Relaxed point defects in FeAs3O9 (Cc)

Each is one defect in a periodic cell, named by the atoms that it adds and removes. Nearby atoms may have rearranged, and its site needn't be the most stable one. Unless it was free, the lattice is the bulk crystal's, which may come from another functional.

One O vacancy (As24Fe8O71), relaxed in r2SCAN+U:
103
Lattice="-5.9186 -6.7132 7.8062 -11.8373 0 15.6124 -1.8341 13.4263 -15.5901" pbc="T T T"
O -3.524 12.762 -13.051
Fe -4.756 11.886 -11.703
O -3.117 10.855 -11.131
As -2.835 9.77 -9.935
O -4.402 9.074 -9.588
O -4.08 7.379 -7.638
O -2.254 5.624 -6.472
As -3.795 6.182 -6.397
O -7.128 7.18 -6.384
As -5.785 10.112 -6.162
O -7.321 10.992 -5.712
As -7.8 6.086 -5.328
O -9.442 12.66 -5.208
O -4.356 6.877 -5.019
Fe -10.685 11.862 -3.887
O -6.952 6.164 -3.827
O -9.065 10.868 -3.262
O -7.856 8.535 -2.927
O -10.08 6.422 -2.495
As -6.755 7.255 -2.481
O -3.25 2.964 -2.403
As -8.78 9.763 -2.089
O -10.33 9.042 -1.799
As -3.97 4.054 -1.405
As -10.79 7.416 -1.393
O -5.609 4.067 -1.304
O -12.435 7.418 -1.323
O -7.326 6.479 -1.151
O -8.131 3.539 -0.683
Fe -6.85 4.937 0.048
Fe -13.662 8.235 0.046
O -9.93 7.295 0.1
O -12.032 9.273 0.616
O -4.026 1.575 0.906
O -10.812 4.871 0.97
O -8.176 5.611 1.365
As -9.747 6.133 1.398
O -13.059 6.954 1.407
O -6.186 3.704 1.474
As -4.908 0.301 1.724
O -6.45 1.027 2.036
O -13.25 11.205 1.996
As -6.9 2.638 2.501
As -13.708 5.87 2.468
O -8.539 2.651 2.6
O -10.248 6.954 2.744
O -4.257 -0.202 3.149
O -11.073 3.099 3.188
Fe -9.823 1.794 3.912
O -6.024 2.685 4.011
O -12.87 6.081 3.99
O -8.145 0.714 4.416
O -6.941 -1.609 4.915
O -13.816 8.486 4.858
O -4.264 -2.199 5.239
As -5.778 -2.823 5.347
O -11.132 1.103 5.297
As -12.687 7.211 5.277
O -9.144 2.913 5.418
O -16.032 6.398 5.382
As -7.87 -0.312 5.657
O -9.413 -1.059 5.947
As -9.886 3.976 6.424
As -16.707 7.457 6.428
O -11.524 3.956 6.549
O -13.217 6.463 6.647
O -18.348 7.534 6.561
O -6.179 -3.536 6.791
O -7.266 0.213 7.095
O -14.066 3.529 7.163
Fe -6.14 -5.289 7.703
Fe -12.75 4.909 7.832
O -9.035 -2.715 7.928
O -11.131 -0.729 8.367
O -9.888 1.578 8.749
O -16.705 4.897 8.715
O -7.322 -4.537 9.076
As -8.834 -3.884 9.186
O -12.111 3.77 9.362
As -10.811 0.335 9.57
As -17.644 3.684 9.568
O -12.346 1.084 9.897
As -12.817 2.683 10.372
O -14.459 2.697 10.456
O -9.305 -3.19 10.598
O -10.165 -0.181 10.994
O -17.027 3.218 11.023
Fe -15.741 1.784 11.71
O -11.982 2.71 11.914
O -14.089 0.734 12.254
O -12.897 -1.642 12.587
O -10.241 -2.203 13.033
O -17.086 1.133 13.049
As -11.741 -2.872 13.093
As -13.847 -0.423 13.377
O -15.388 -1.131 13.692
O -12.267 -3.571 14.483
O -13.21 0.046 14.841
O -14.921 -2.732 15.731
O -17.022 -0.764 16.123
O -13.153 -4.474 16.97
As -14.684 -3.88 17.017
O -15.218 -3.147 18.391
